Relaxed surfaces of BeAl2Si2O8 (I41/acd)

Miller indices refer to the conventional cell with roughly a = 10.8 Å, c = 7.7 Å. A slab's termination, or an adsorbate's site, needn't be the most stable one. Unless it was free, the lattice is the bulk crystal's, which may come from another functional.

A (110) slab (16 Al, 8 Be, 64 O and 16 Si atoms), relaxed in r2SCAN with the first 42 atoms held:
104
Lattice="7.7073 0 0 3.8536 7.6468 0 0 0 29.223" pbc="T T F"
Si 7.707 3.823 11.729
Si 5.78 0 11.871
Al 0.963 1.031 12.681
O 8.665 2.919 12.708
O 6.749 4.728 12.708
Al 6.744 6.616 12.681
O 2.829 0.918 12.817
O 6.805 0.895 12.794
O 4.812 2.82 12.808
O 2.896 4.827 12.808
O 4.878 6.729 12.817
O 8.61 6.752 12.794
Si 3.854 1.841 13.712
Be 1.927 3.823 13.712
Be 5.78 3.823 13.712
Si 3.854 5.806 13.712
O 0.902 0.895 14.63
O 4.878 0.918 14.607
O 2.896 2.82 14.616
O 4.812 4.827 14.616
O 10.536 6.729 14.607
O 6.805 6.752 14.63
Al 6.744 1.031 14.743
O 6.749 2.919 14.716
O 8.665 4.728 14.716
Al 8.671 6.616 14.743
Si 1.927 0 15.553
Si 7.707 3.823 15.695
O 2.885 0.904 16.532
Al 2.89 2.793 16.505
Al 4.817 4.854 16.505
O 4.822 6.743 16.532
O 6.738 1.004 16.631
O 4.756 2.905 16.641
O 8.732 2.929 16.617
O 2.951 4.742 16.641
O 6.683 4.718 16.617
O 8.676 6.643 16.631
Be 0 0 17.535
Be 3.854 0 17.535
Si 5.78 1.983 17.535
Si 9.634 5.664 17.535
O 5.782 7.645 6.551
O 4.767 0.859 6.91
O 10.648 6.79 6.909
Al 3.065 1.115 7.124
O 2.923 2.848 7.065
O 4.783 4.798 7.065
Al 4.643 6.531 7.124
Si 5.781 0 7.757
Si 3.853 3.823 7.908
O 6.751 0.937 8.799
O 8.664 6.71 8.798
O 8.572 2.918 8.949
O 4.916 2.956 8.938
O 2.791 4.691 8.937
O 6.842 4.729 8.949
O 2.897 0.988 9.01
Al 6.727 2.762 9.017
Al 8.687 4.885 9.017
O 4.81 6.659 9.009
Be 7.691 0.017 9.847
Si 1.929 1.986 9.85
Si 5.778 5.661 9.85
Be 7.724 7.63 9.847
O 0.95 1.037 10.774
O 2.935 2.916 10.769
O 6.673 2.924 10.84
O 4.772 4.731 10.769
O 8.741 4.723 10.84
O 6.757 6.61 10.774
O 4.833 0.899 10.876
Al 4.779 2.786 10.899
Al 2.929 4.861 10.899
O 10.581 6.747 10.876
O 4.84 0.988 18.42
O 10.583 6.643 18.437
O 2.819 2.944 18.463
O 6.789 2.91 18.453
O 4.88 4.705 18.453
O 8.615 4.76 18.479
Al 6.741 4.901 18.513
O 6.762 6.744 18.528
O 0.972 0.885 18.554
Al 8.656 2.727 18.635
Si 3.846 3.829 19.375
Si 5.807 7.643 19.596
Al 4.775 1.01 20.251
Al 10.768 6.691 20.277
O 3.042 0.811 20.442
O 4.773 2.903 20.363
O 2.948 4.703 20.442
O 4.791 6.699 20.385
O 8.642 2.766 20.49
O 6.745 4.898 20.477
O 8.846 6.736 20.621
O 6.577 0.834 20.668
Be 5.951 3.627 21.141
Si 8.049 5.491 21.191
Be 9.577 3.742 21.27
Si 7.652 1.796 21.666
O 6.598 2.888 22.204
O 8.842 4.687 22.254
O 0.904 0.994 22.539

A (211) slab (24 Al, 12 Be, 96 O and 24 Si atoms), relaxed in r2SCAN:
156
Lattice="8.563 0 0 3.3602 12.8476 0 0 0 26.1548" pbc="T T F"
O 4.683 4.898 6.927
O 8.149 2.295 6.95
O 1.27 0.382 7.349
O 2.141 5.89 7.271
O 5.695 2.621 7.375
O 2.818 3.197 7.503
O 7.328 9.078 7.453
Be 5.835 4.189 7.556
Si 3.281 4.891 7.682
O 6.535 0.169 7.776
Si 7.005 1.68 7.849
Al 1.11 2.367 7.791
O 4.401 9.569 7.766
Al 4.151 2.237 8.025
O 8.109 6.454 7.981
Al 5.78 8.671 8.053
Al 9.805 6.871 8.439
O 10.549 10.29 8.378
O 3.941 0.615 8.641
O 9.235 3.896 8.62
O 5.534 7.016 8.584
Be 6.916 11.943 8.696
Si 3.206 9.393 8.826
O 2.925 7.761 8.907
Si 7.957 9.423 8.891
O 8.157 11.05 8.884
Si 4.411 12.818 8.87
O 6.468 4.623 8.96
Si 6.932 6.208 8.999
Al 9.915 11.775 9.054
O 3.704 5.19 9.321
O 1.427 1.493 9.382
O 9.033 8.347 9.43
O 5.535 11.693 9.369
O 7.22 2.09 9.493
Be 4.135 6.8 9.459
O 11.581 12.494 9.732
O 4.582 2.657 9.841
O 6.463 9.234 9.813
Si 9.502 4.379 10.076
O 9.785 5.993 10.07
Si 4.443 1.017 10.194
O 5.773 0.142 10.398
O 3.75 9.823 10.37
Al 6.658 3.531 10.466
O 7.274 6.716 10.533
O 2.164 3.488 10.709
Be 1.815 1.905 10.782
Al 3.822 4.188 10.909
Al 5.422 10.521 10.863
Al 7.443 0.846 10.988
O 4.626 7.266 11.049
O 9.787 10.458 11.03
O 3.139 0.909 11.14
O 8.227 4.177 11.104
Al 9.063 7.318 11.126
O 5.572 4.671 11.513
Be 2.526 9.639 11.476
O 7.167 11.178 11.549
Al 6.338 7.866 11.606
O 2.175 8.011 11.641
O 0.473 1.59 11.689
O 6.37 2.209 11.834
O 8.064 8.673 11.897
Si 8.49 10.27 11.962
O 4.738 11.833 12.046
O 3.117 5.476 12.092
Si 3.421 7.091 12.152
O 3.93 3.057 12.528
O 5.609 9.35 12.45
Al 6.444 12.592 12.577
O 10.749 12.589 12.568
Be 8.547 4.584 12.655
O 9.041 6.166 12.668
Si 5.172 2.065 12.94
O 4.806 0.46 12.977
O 3.033 10.139 13.041
Si 5.909 5.196 13.07
O 6.343 6.771 13.114
Si 3.467 11.713 13.085
Si 0.844 1.996 13.215
O 1.21 3.601 13.178
O 8.898 10.743 13.487
Be 9.392 12.325 13.5
O 2.086 1.005 13.627
Al 2.932 4.317 13.577
O 7.19 4.32 13.587
O 3.767 7.559 13.705
Si 5.955 9.818 14.002
O 4.638 5.076 14.109
O 6.259 11.433 14.062
Si 9.449 6.639 14.193
O 8.209 1.853 14.32
O 9.875 8.237 14.258
O 5.543 2.472 14.465
O 7.201 8.898 14.514
Al 3.038 9.044 14.549
O 2.209 5.731 14.606
O 3.804 12.238 14.642
Be 6.85 7.27 14.678
O 2.877 3.153 15.015
Al 8.876 9.591 15.029
O 8.152 6.451 15.125
O 4.749 9.643 15.106
O 9.712 12.732 15.051
Al 7.136 3.215 15.167
Al 5.554 12.721 15.246
Al 3.954 6.388 15.292
O 3.852 0.574 15.445
Be 4.201 2.157 15.373
O 10.665 10.193 15.622
Al 7.921 0.531 15.689
O 8.805 3.919 15.756
O 5.626 7.086 15.784
Si 1.573 3.045 15.961
O 8.153 10.917 16.085
Si 8.437 12.53 16.079
O 1.433 1.405 16.314
O 2.913 7.675 16.342
O 6.358 4.415 16.423
O 7.359 1.971 16.662
O 8.906 8.562 16.725
Be 5.241 10.109 16.696
O 4.589 2.569 16.772
O 3.841 5.216 16.786
O 5.672 11.72 16.834
Al 8.024 5.134 17.1
O 6.451 9.149 17.248
Si 11.007 10.701 17.156
O 11.471 12.287 17.195
Si 4.965 4.091 17.285
O 9.782 5.859 17.271
Si 6.17 7.517 17.329
Si 9.982 7.487 17.264
O 5.344 0.165 17.535
O 2.075 3.447 17.514
Be 2.46 4.966 17.458
O 3.842 9.894 17.571
Al 8.133 10.038 17.716
O 7.39 6.619 17.776
Al 1.865 1.825 18.13
Al 3.595 8.239 18.101
O 9.83 10.456 18.174
Si 7.573 2.381 18.305
Al 4.906 1.695 18.364
O 8.044 3.892 18.379
O 4.975 7.34 18.389
Si 6.095 12.019 18.472
Be 3.54 12.72 18.599
O 3.197 0.864 18.652
O 2.048 7.831 18.702
O 8.883 1.441 18.78
O 4.746 3.679 18.805
O 7.235 11.019 18.884
O 6.429 1.767 19.204
O 4.693 12.012 19.228

A (110) slab (16 Al, 8 Be, 64 O and 16 Si atoms), relaxed in r2SCAN:
104
Lattice="7.7073 0 0 3.8536 7.6468 0 0 0 29.0715" pbc="T T F"
O 5.007 2.898 7.452
O 2.7 4.749 7.452
O 6.854 1.008 7.64
O 8.56 6.639 7.64
O 2.936 1.083 7.694
O 8.616 2.972 7.743
O 6.798 4.674 7.743
O 4.772 6.564 7.694
Al 6.798 2.692 7.825
Al 8.616 4.954 7.825
Si 3.854 3.823 7.952
Be 4.203 0.285 8.096
Be 11.211 7.361 8.096
Si 1.858 1.858 8.535
Si 5.849 5.788 8.535
O 3.076 3.011 9.31
O 4.632 4.636 9.31
O 4.87 0.95 9.691
O 1.096 1.174 9.733
O 6.664 2.988 9.729
O 8.75 4.659 9.729
O 6.611 6.473 9.733
O 10.544 6.697 9.691
Al 4.906 2.691 9.999
Al 2.801 4.956 9.999
Si 5.78 0 10.658
Si 7.707 3.823 10.674
Al 0.978 1.041 11.495
Al 6.729 6.606 11.495
O 6.796 0.883 11.636
O 8.618 6.763 11.636
O 2.851 0.936 11.715
O 8.681 2.944 11.658
O 6.734 4.703 11.658
O 4.856 6.71 11.715
O 4.782 2.842 11.769
O 2.925 4.805 11.769
Si 3.831 1.823 12.665
Be 5.796 3.848 12.686
Be 9.618 3.799 12.686
Si 3.876 5.824 12.665
O 0.902 0.888 13.507
O 4.89 0.913 13.513
O 10.524 6.734 13.513
O 6.806 6.759 13.507
Al 6.756 1.026 13.602
O 2.89 2.814 13.566
O 6.751 2.92 13.649
O 8.663 4.727 13.649
O 4.818 4.833 13.566
Al 8.659 6.621 13.602
Si 1.927 0 14.431
Si 7.707 3.823 14.641
O 2.883 0.904 15.423
O 4.825 6.743 15.423
O 6.744 1.01 15.506
Al 2.878 2.797 15.469
Al 4.829 4.85 15.469
O 8.67 6.637 15.506
O 4.744 2.91 15.559
O 8.732 2.936 15.564
O 2.963 4.736 15.559
O 6.682 4.711 15.564
Be 0.016 0.025 16.386
Si 5.803 2 16.406
Si 9.612 5.647 16.406
Be 7.692 7.622 16.386
O 4.852 0.982 17.303
O 10.562 6.665 17.303
O 0.953 0.879 17.413
O 2.838 2.94 17.435
O 6.783 2.887 17.356
O 4.87 4.707 17.435
O 8.632 4.76 17.356
O 6.754 6.768 17.413
Al 8.656 2.783 17.577
Al 6.758 4.864 17.577
Si 1.927 0 18.397
Si 3.854 3.823 18.414
Al 4.728 1.132 19.072
Al 10.687 6.515 19.072
O 2.97 0.836 19.342
O 8.538 2.65 19.338
O 6.877 4.997 19.338
O 4.737 6.811 19.342
O 4.764 2.873 19.381
O 2.943 4.774 19.381
O 6.558 0.812 19.761
O 8.856 6.834 19.761
Si 7.776 1.965 20.537
Si 7.639 5.682 20.537
Be 5.431 3.538 20.975
Be 2.277 4.109 20.975
Si 5.78 0 21.119
Al 2.836 1.131 21.246
Al 4.872 6.516 21.246
O 1.018 0.851 21.328
O 6.69 6.796 21.328
O 6.699 2.74 21.377
O 2.78 2.815 21.431
O 4.927 4.832 21.431
O 8.716 4.906 21.377
O 4.627 0.925 21.619
O 10.788 6.721 21.619

A (100) slab (16 Al, 8 Be, 64 O and 16 Si atoms), relaxed in r2SCAN with the first 40 atoms held:
104
Lattice="7.7073 0 0 0 10.8143 0 0 0 24.7343" pbc="T T F"
Si 5.78 1.402 11.035
O 2.829 2.72 11.016
O 6.805 2.687 11.016
Si 3.854 4.005 11.035
Si 0 6.809 11.035
O 2.951 8.127 11.016
O 6.683 8.094 11.016
Si 1.927 9.412 11.035
O 6.738 0.07 11.089
O 2.896 5.337 11.089
O 6.749 5.478 11.089
O 2.885 10.744 11.089
Al 0.963 2.704 11.191
Al 4.817 8.111 11.191
Be 0 0 12.438
Be 3.854 0 12.438
O 4.822 1.349 12.367
O 4.812 4.058 12.367
Be 1.927 5.407 12.438
Be 5.78 5.407 12.438
O 0.958 6.756 12.367
O 0.969 9.465 12.367
O 0.969 1.349 12.508
O 0.958 4.058 12.508
O 4.812 6.756 12.508
O 4.822 9.465 12.508
Al 4.817 2.704 13.684
Al 0.963 8.111 13.684
O 2.885 0.07 13.787
Si 1.927 1.402 13.84
Si 0 4.005 13.84
O 6.749 5.337 13.787
O 2.896 5.478 13.787
Si 3.854 6.809 13.84
Si 5.78 9.412 13.84
O 6.738 10.744 13.787
O 2.951 2.687 13.859
O 6.683 2.72 13.859
O 2.829 8.094 13.859
O 6.805 8.127 13.859
O 4.544 1.489 7.035
O 1.237 6.896 7.035
O 1.219 1.392 7.104
O 1.032 4.284 7.079
O 4.561 6.799 7.104
O 4.748 9.691 7.079
Be 5.435 0.218 7.217
Be 0.346 5.625 7.217
Be 2.802 1.311 7.339
Be 2.979 6.718 7.339
O 6.781 0.152 8.242
O 6.707 5.559 8.242
Si 0.138 1.444 8.277
Si 5.642 6.851 8.277
Al 4.876 2.584 8.39
O 6.706 2.716 8.372
O 2.979 2.791 8.381
Si 1.926 4.108 8.369
Al 0.904 7.991 8.39
O 6.781 8.124 8.372
O 2.802 8.198 8.381
Si 3.854 9.515 8.369
O 2.934 0.062 8.468
O 2.847 5.469 8.468
O 1.023 1.457 9.714
O 0.917 4.004 9.701
O 4.881 3.98 9.721
Al 6.777 4.201 9.65
O 4.757 6.864 9.714
O 0.9 9.387 9.721
O 4.863 9.411 9.701
Al 6.711 9.608 9.65
Al 2.855 1.242 9.845
O 4.739 1.414 9.793
Al 2.926 6.649 9.845
O 1.042 6.821 9.793
O 0.925 1.323 15.118
O 1.003 4.086 15.118
O 4.855 6.73 15.118
O 4.778 9.493 15.118
Al 6.755 0.984 15.328
O 4.962 1.463 15.257
O 4.671 3.946 15.256
Al 2.878 4.427 15.332
Al 6.732 6.391 15.328
O 0.819 6.87 15.257
O 1.11 9.353 15.256
Al 2.903 9.834 15.332
Al 0.963 2.704 16.21
Al 4.817 8.111 16.21
Si 3.905 1.722 16.543
O 6.992 2.555 16.518
O 2.642 2.854 16.519
Si 5.73 3.688 16.541
Si 1.876 7.129 16.543
O 6.496 7.962 16.518
O 3.139 8.262 16.519
Si 0.051 9.095 16.541
O 6.458 5.117 16.65
O 7.03 10.524 16.65
O 3.176 0.294 16.652
O 2.605 5.701 16.652
O 4.817 2.706 17.538
O 0.963 8.113 17.538
